Relaxed structures from a DFT study of interstitial H near the interface of Si3N4 on the polar faces of GaN

They can include metastable forms and reference structures, such as a clean host or a free molecule. Learned potentials proposed many of the starting structures, and made any amorphous part.

A periodic cell (Ga150H43N292Si100, charge -1), relaxed in HSE06:
585
Lattice="11.0371 11.4701 0 -11.9201 11.4701 0 -0.2932 -0.2245 23.9293" pbc="T T T"
H 7.235 10.304 0.027
N -1.756 12.713 0.411
N 9.719 12.703 0.447
N 0.043 6.617 0.512
N -0.416 18.101 0.538
N -2.297 4.41 0.687
N -2.737 15.878 0.68
N 0.766 3.565 0.831
N -0.942 9.633 0.752
N -7.172 11.085 0.777
N 4.3 11.086 0.779
N -4.926 13.424 0.821
N 6.55 13.436 0.819
N -8.079 14.181 0.838
N 3.394 14.179 0.841
N 0.317 15.036 0.831
N -5.788 16.446 0.765
N 5.69 16.449 0.768
N 1.713 20.327 0.839
N -1.388 21.109 0.794
N 3.058 5.773 0.88
N -3.184 7.354 0.892
N -6.247 8.068 0.86
N 5.258 8.079 0.907
N 2.155 8.86 0.852
N -10.233 11.902 0.862
N 1.236 11.889 0.866
N 2.604 17.24 0.878
N -3.619 18.829 0.931
N -4.072 10.397 0.97
N 7.412 10.404 1.014
Ga -1.344 7.83 1.305
Ga -2.254 10.977 1.268
Ga 9.225 10.975 1.324
Ga -3.183 13.967 1.254
Ga 8.294 13.978 1.261
Ga 0.406 1.682 1.363
Ga -0.526 4.876 1.416
Ga 4.752 6.258 1.423
Ga 1.779 7.028 1.368
Ga 0.811 10.175 1.43
Ga -0.043 13.145 1.361
Ga -6.224 14.634 1.417
Ga 5.248 14.645 1.419
Ga -0.971 16.343 1.416
Ga 4.302 17.727 1.418
Ga 1.336 18.498 1.37
Ga -1.789 19.312 1.354
Ga 0.394 21.654 1.399
Ga 2.585 4.081 1.469
Ga -3.631 5.577 1.479
Ga -4.505 8.606 1.512
Ga -7.569 9.335 1.492
Ga 3.904 9.338 1.504
Ga -5.375 11.727 1.481
Ga 6.082 11.743 1.457
Ga -8.539 12.366 1.458
Ga 2.922 12.365 1.462
Ga 2.136 15.549 1.47
Ga -4.075 17.031 1.459
Ga 6.993 8.616 1.567
N -1.321 7.778 3.224
N -2.248 11.021 3.202
N 0.356 1.735 3.34
N -2.684 2.512 3.276
N -0.503 4.809 3.336
N 9.212 10.942 3.303
N -0.079 13.227 3.337
N -3.129 13.999 3.269
N -0.955 16.307 3.337
N -1.82 19.319 3.316
N 2.574 3.995 3.411
N -3.599 5.58 3.394
N 4.82 6.313 3.391
N 1.708 7.082 3.355
N -4.564 8.586 3.392
N -7.593 9.366 3.41
N 3.897 9.364 3.422
N 0.763 10.109 3.393
N -5.361 11.639 3.424
N 6.084 11.668 3.409
N -8.438 12.411 3.409
N 3.023 12.413 3.412
N -6.262 14.724 3.376
N 5.21 14.734 3.376
N 2.124 15.468 3.411
N -4.047 17.027 3.38
N 4.354 17.771 3.385
N 1.243 18.559 3.356
N 0.362 21.593 3.369
N 6.996 8.616 3.47
Ga 0.804 3.503 3.999
Ga -2.275 4.291 3.982
Ga 3.028 5.803 3.984
Ga -0.044 6.588 3.995
Ga -3.103 7.448 4.032
Ga -6.275 8.075 4.042
Ga 2.092 8.866 4.028
Ga -1.075 9.612 4.004
Ga -3.941 10.346 4.024
Ga 7.449 10.431 4.012
Ga -10.234 11.919 3.986
Ga 1.218 11.903 3.991
Ga -1.83 12.72 3.967
Ga 9.647 12.714 3.993
Ga -4.901 13.444 3.96
Ga 6.569 13.471 3.96
Ga -8.015 14.198 4.03
Ga 3.456 14.201 4.03
Ga 0.36 14.981 4.001
Ga -2.712 15.745 3.984
Ga -5.816 16.493 4.023
Ga 5.672 16.514 4.02
Ga 2.575 17.27 3.983
Ga -0.499 18.072 4.018
Ga -3.575 18.808 4.02
Ga 1.671 20.332 4.024
Ga -1.398 21.12 3.98
Ga 5.22 8.084 4.061
Ga -7.114 11.149 4.058
Ga 4.334 11.156 4.062
H -2.657 9.159 4.633
N -2.263 4.267 5.938
N -1.829 12.689 5.946
N -4.917 13.464 5.937
N 6.565 13.456 5.934
N -2.706 15.746 5.937
N -1.395 21.116 5.941
N -1.387 1.22 5.959
N 0.808 3.509 5.957
N 3.022 5.803 5.952
N -0.069 6.584 5.954
N -3.146 7.309 5.998
N -6.255 8.094 5.986
N 5.231 8.094 5.996
N -9.352 8.873 5.974
N 2.143 8.873 5.979
N -0.89 9.665 6.005
N -4.055 10.439 6.005
N 7.453 10.413 5.964
N -7.146 11.16 6.005
N 4.345 11.159 6.007
N -10.237 11.927 5.962
N 1.256 11.935 5.969
N -8.02 14.212 5.982
N 3.46 14.214 5.982
N 0.365 14.981 5.958
N -5.806 16.504 5.966
N 5.668 16.497 5.966
N 2.576 17.274 5.951
N -0.511 18.052 5.966
N -3.578 18.813 5.962
Ga 0.378 1.732 6.622
Ga -2.715 2.492 6.584
Ga 2.575 4.023 6.598
Ga -0.502 4.795 6.585
Ga -3.599 5.541 6.572
Ga -6.694 6.301 6.596
Ga 4.782 6.299 6.6
Ga 1.706 7.087 6.589
Ga -1.382 7.891 6.597
Ga -4.468 8.627 6.573
Ga 7.004 8.623 6.579
Ga -7.582 9.369 6.61
Ga 3.898 9.368 6.614
Ga -10.671 10.15 6.619
Ga 0.835 10.159 6.643
Ga -2.262 10.896 6.606
Ga 9.214 10.911 6.612
Ga -5.372 11.687 6.609
Ga 6.118 11.68 6.601
Ga -8.477 12.433 6.62
Ga 3.006 12.439 6.623
Ga -0.067 13.195 6.617
Ga -3.157 13.954 6.58
Ga -6.247 14.715 6.592
Ga 5.23 14.714 6.591
Ga 2.133 15.492 6.6
Ga -0.943 16.257 6.592
Ga -4.037 17.02 6.566
Ga 1.269 18.554 6.594
Ga -1.818 19.346 6.603
N -2.72 2.494 8.541
N -0.487 4.79 8.544
N -3.602 5.554 8.516
N -6.692 6.287 8.549
N 1.717 7.087 8.538
N -4.486 8.625 8.528
N 6.998 8.626 8.525
N -3.162 13.967 8.539
N -6.255 14.709 8.547
N 5.224 14.705 8.547
N -0.93 16.261 8.546
N -4.041 17.035 8.505
N 1.273 18.557 8.538
N 0.387 1.727 8.598
N 2.577 4.018 8.56
N 4.788 6.288 8.55
N -1.37 7.9 8.56
N -7.589 9.355 8.554
N 3.897 9.355 8.558
N -10.664 10.147 8.593
N 0.833 10.152 8.619
N -2.265 10.91 8.581
N 9.214 10.907 8.575
N -5.382 11.671 8.578
N 6.107 11.664 8.565
N -8.478 12.436 8.58
N 3.008 12.438 8.583
N -0.053 13.197 8.598
N 2.135 15.488 8.561
N -1.812 19.373 8.554
Ga -2.273 4.298 9.13
Ga -0.056 6.601 9.138
Ga -3.146 7.351 9.116
Ga -6.244 8.081 9.14
Ga 5.235 8.08 9.143
Ga -2.716 15.767 9.128
Ga -0.496 18.069 9.14
Ga -3.586 18.822 9.123
Ga -1.393 1.227 9.193
Ga 0.832 3.515 9.236
Ga -5.353 5.015 9.159
Ga 3.012 5.8 9.197
Ga -9.345 8.858 9.219
Ga 2.139 8.856 9.227
Ga -4.039 10.398 9.182
Ga 7.443 10.396 9.189
Ga -7.163 11.14 9.179
Ga 4.319 11.14 9.178
Ga -1.834 12.695 9.193
Ga 6.551 13.449 9.188
Ga -4.928 13.45 9.19
Ga -8.024 14.219 9.214
Ga 3.456 14.221 9.216
Ga 0.391 14.982 9.237
Ga -5.793 16.487 9.158
Ga 2.572 17.27 9.198
Ga -0.929 9.678 9.274
Ga -10.215 11.912 9.28
Ga 1.269 11.916 9.289
Ga -1.375 21.147 9.283
N -3.135 7.373 11.037
N -3.576 18.844 11.04
N -1.415 1.24 11.136
N -2.277 4.335 11.057
N -5.338 4.98 11.113
N 3.007 5.801 11.146
N -0.057 6.631 11.061
N -6.234 8.042 11.081
N 5.248 8.043 11.082
N -7.201 11.088 11.118
N 4.282 11.089 11.117
N -1.855 12.714 11.137
N -2.721 15.808 11.055
N -5.778 16.452 11.111
N 2.563 17.272 11.147
N -0.502 18.103 11.061
N 0.83 3.527 11.236
N -9.335 8.83 11.18
N 2.15 8.828 11.187
N -4.05 10.392 11.161
N 7.43 10.391 11.162
N -4.926 13.432 11.161
N 6.552 13.429 11.159
N -8.023 14.224 11.172
N 3.456 14.226 11.174
N 0.388 14.999 11.238
N -0.922 9.74 11.32
N -10.203 11.895 11.262
N 1.28 11.9 11.273
N -1.367 21.209 11.319
Ga -2.704 2.561 11.698
Ga -0.516 4.865 11.651
Ga -3.605 5.62 11.713
Ga -6.68 6.247 11.707
Ga 4.798 6.247 11.707
Ga -1.388 7.894 11.728
Ga -4.48 8.582 11.701
Ga 6.999 8.582 11.707
Ga -7.548 9.276 11.746
Ga 3.933 9.277 11.75
Ga -5.443 11.625 11.715
Ga 6.036 11.625 11.718
Ga -3.145 14.031 11.699
Ga -0.959 16.335 11.652
Ga -4.047 17.089 11.716
Ga -1.829 19.363 11.734
Ga 0.354 1.711 11.844
Ga 1.675 7.049 11.818
Ga -0.088 13.183 11.849
Ga -6.253 14.685 11.773
Ga 5.226 14.686 11.775
Ga 1.233 18.52 11.816
Ga 2.606 4.05 11.919
Ga -2.349 10.997 11.852
Ga 9.129 10.998 11.861
Ga -8.43 12.43 11.861
Ga 3.053 12.432 11.863
Ga 2.164 15.522 11.921
Ga -10.55 10.103 12.005
Ga 0.929 10.103 12.004
H 0.212 1.52 13.388
H -8.176 12.584 13.446
H 3.326 12.589 13.449
H -0.229 12.997 13.394
N -2.531 2.945 13.551
N -0.681 5.193 13.586
N -3.394 5.766 13.631
N -6.464 6.089 13.605
N 5.017 6.088 13.605
N -1.486 7.808 13.628
N -4.498 8.268 13.594
N 6.982 8.269 13.598
N -5.812 11.48 13.552
N 5.668 11.475 13.553
N -2.973 14.418 13.552
N -1.122 16.664 13.588
N -3.834 17.238 13.633
N -1.927 19.28 13.632
N 1.397 7.126 13.742
N -7.423 8.669 13.743
N 4.058 8.668 13.746
N 0.955 18.598 13.741
N 2.95 4.272 13.799
N 2.507 15.743 13.802
N -2.895 11.469 13.942
N 8.584 11.466 13.942
N -6.344 14.595 13.874
N 5.134 14.594 13.875
H -0.014 4.531 14.007
N -9.913 9.81 13.962
N 1.569 9.81 13.962
H -0.455 16.002 14.01
Si -2.322 4.567 14.076
Si -3.08 7.407 14.148
H -7.214 9.603 14.125
H 4.265 9.601 14.129
H -5.375 14.848 14.091
H 6.103 14.847 14.095
Si -2.763 16.038 14.079
Si -5.985 7.598 14.193
Si 5.494 7.597 14.195
Si -3.521 18.878 14.152
Si -0.222 6.83 14.262
Si -0.663 18.301 14.265
Si -7.368 16.108 14.36
Si 4.11 16.108 14.36
H 0.456 2.652 14.461
Si 2.381 8.333 14.482
H -2.156 10.973 14.486
H 9.323 10.972 14.49
H 0.012 14.127 14.463
Si 1.94 19.803 14.482
Si -4.518 11.18 14.622
Si 6.961 11.179 14.625
Si -6.312 12.804 14.584
Si 5.161 12.801 14.582
Si -3.079 13.183 14.714
Si 8.399 13.183 14.715
N 0.558 3.393 15.156
N 0.116 14.866 15.16
Si 2.178 3.906 15.27
Si -10.579 10.592 15.256
Si 0.902 10.593 15.256
N -4.659 12.844 15.288
N 6.818 12.842 15.287
Si 1.737 15.377 15.273
N -10.394 12.268 15.511
N 1.086 12.27 15.51
N -2.27 4.319 15.742
N -0.8 10.645 15.677
N -2.711 15.792 15.746
N -1.243 22.114 15.68
N -8.552 14.207 15.846
N 2.927 14.208 15.849
N -1.373 1.832 15.908
N -5.786 7.643 15.904
N 5.694 7.642 15.906
N -3.011 7.851 15.855
N -4.89 10.171 15.925
N 6.59 10.171 15.929
N -7.259 11.933 15.903
N 4.219 11.932 15.905
N -1.814 13.305 15.909
N -3.453 19.321 15.859
N -0.392 6.78 16.011
N -0.833 18.251 16.015
N -7.219 16.296 16.09
N 4.259 16.297 16.091
Si -0.861 3.456 16.169
N -8.673 8.037 16.172
N 2.805 8.037 16.172
Si -1.303 14.927 16.173
Si -0.095 0.801 16.283
Si -0.535 12.272 16.28
Si -8.894 12.644 16.279
Si 2.583 12.646 16.282
H -2.428 5.107 16.355
N 1.949 5.249 16.402
Si -4.442 8.584 16.434
Si 7.036 8.584 16.439
H -2.868 16.581 16.357
N 1.507 16.721 16.406
Si -1.673 7.577 16.895
Si -7.101 7.925 16.9
Si 4.377 7.924 16.901
N -10.189 10.022 16.896
N 1.291 10.024 16.896
Si -6.205 10.863 16.917
Si 5.273 10.863 16.92
Si -2.115 19.048 16.899
Si -7.388 14.805 16.983
Si 4.091 14.806 16.985
H -5.509 13.514 17.064
H 5.968 13.513 17.065
Si 3.443 5.388 17.205
Si 0.492 5.746 17.15
Si 3.002 16.86 17.206
Si 0.05 17.217 17.155
Si -0.361 10.195 17.297
Si -0.803 21.665 17.3
N -7.232 9.574 17.52
N 4.247 9.573 17.522
N -0.409 4.208 17.61
Si -8.965 9.159 17.598
Si 2.513 9.159 17.598
N -0.851 15.681 17.614
N -6.235 13.819 17.717
N 5.244 13.819 17.718
H -4.663 6.043 17.836
H -5.106 17.517 17.844
N -1.175 8.91 17.932
N -9.326 12.82 17.924
N 2.15 12.824 17.926
N -1.618 20.381 17.936
N -0.141 0.311 18.004
N -0.582 11.782 18.001
N -2.075 6.425 18.086
N 4.064 6.694 18.1
N -4.394 8.766 18.148
N -2.518 17.898 18.092
N 3.623 18.166 18.101
N 3.498 3.997 18.202
N 7.084 8.766 18.153
N -5.076 11.588 18.171
N 6.401 11.588 18.176
N 3.058 15.47 18.205
H -9.87 12.079 18.337
H 1.605 12.084 18.339
N 0.607 6.743 18.58
N 0.163 18.216 18.586
H -3.179 13.613 18.676
H 8.295 13.61 18.693
Si -3.546 5.987 18.794
Si -3.988 17.46 18.8
Si -4.11 10.359 18.872
Si 7.367 10.359 18.878
Si -9.24 14.191 18.939
Si 2.239 14.195 18.942
Si -1.414 3.886 19.048
N -1.823 2.205 19.118
N -2.266 13.677 19.114
Si -1.855 15.359 19.052
Si -6.02 12.745 19.151
Si 5.457 12.746 19.154
N -3.12 4.423 19.34
N -9.366 8.842 19.331
N 2.112 8.842 19.33
N -3.561 15.896 19.343
Si -1.11 0.682 19.422
Si -0.905 6.508 19.37
Si -1.551 12.153 19.417
Si -1.349 17.982 19.377
N -2.499 10.671 19.489
N 8.979 10.671 19.496
Si -1.37 9.294 19.633
Si -1.811 20.766 19.636
Si -4.972 8.122 19.715
Si 6.504 8.123 19.718
Si 4.279 6.272 19.821
Si 3.839 17.744 19.823
Si 1.605 7.259 19.931
N -6.94 11.399 19.948
Si 1.164 18.733 19.936
N 1.308 3.022 19.964
N 4.539 11.397 19.954
N 0.87 14.5 19.969
N -0.54 4.973 20.068
N -8.094 13.754 20.116
N 3.388 13.753 20.115
N -0.984 16.446 20.075
N -3.977 6.855 20.241
N -6.492 16.369 20.175
N 4.987 16.368 20.176
N -4.42 18.328 20.248
N 2.567 5.855 20.262
N -1.577 7.768 20.309
N -6.579 7.921 20.266
N 4.897 7.922 20.267
N -4.838 9.752 20.309
N 6.642 9.751 20.317
N 2.125 17.33 20.268
N -2.024 19.243 20.316
Si -4.365 4.045 20.441
N -5.518 13.948 20.361
N 5.962 13.947 20.363
Si -4.808 15.514 20.44
N -9.777 11.786 20.501
N 1.701 11.787 20.502
Si 1.131 4.649 20.605
N -0.025 9.888 20.58
Si -9.755 10.06 20.573
Si 1.72 10.06 20.572
Si 0.689 16.127 20.614
N -0.464 21.358 20.581
Si -6.691 9.739 20.797
Si 4.784 9.738 20.801
Si -8.143 12.193 20.801
Si 3.335 12.194 20.803
Si -7.021 14.829 20.758
Si 4.46 14.829 20.761
N -0.485 0.931 21.138
Si 1.136 1.596 21.053
H -0.382 10.701 21.096
N -0.926 12.406 21.129
Si 0.693 13.069 21.052
H -0.821 22.17 21.098
Si -2.78 7.367 21.461
N 0.7 7.353 21.535
H 0.153 8.211 21.49
Si -3.226 18.841 21.469
N 0.254 18.83 21.545
H -0.291 19.689 21.495
N -8.333 9.887 21.663
N 3.142 9.885 21.665
Si -4.207 10.092 21.906
Si 7.263 10.089 21.916
N -3.547 11.752 22.133
N -4.114 4.298 22.176
N 7.931 11.745 22.154
N -4.556 15.771 22.174
N 0.781 4.817 22.309
N -1.928 6.018 22.347
N -3.271 8.742 22.297
N 8.2 8.739 22.32
N 0.335 16.299 22.321
N -5.943 10.148 22.39
N 5.531 10.145 22.399
N -7.401 15.096 22.414
N 4.079 15.094 22.417
N -2.375 17.496 22.357
Si -1.669 1.255 22.512
N 1.68 2.294 22.536
N -1.355 3.029 22.525
H -4.349 12.288 22.48
H 7.13 12.287 22.493
N -7.842 12.403 22.474
N 3.632 12.402 22.476
Si -2.112 12.734 22.498
N 1.235 13.769 22.537
N -1.796 14.511 22.507
H -5.99 6.105 22.562
H 5.487 6.109 22.566
Si -0.159 6.221 22.634
Si -0.609 17.702 22.645
Si -2.508 4.395 22.843
Si -2.949 15.866 22.837
Si -6.134 16.183 22.946
Si 0.384 3.347 23.041
Si -7.417 10.826 22.96
Si 4.052 10.823 22.96
Si -8.49 13.868 23.049
Si -0.063 14.822 23.041
Si 5.348 16.182 22.95
Si 2.986 13.869 23.051
H -1.267 9.403 23.662
H 1.473 20.104 23.748
H -1.751 20.869 23.705
H -3.537 7.262 23.812
H -6.534 7.881 23.771
H 5.002 7.909 23.819
H 1.906 8.65 23.762
H -4.593 10.096 23.921
H -3.963 18.763 23.852
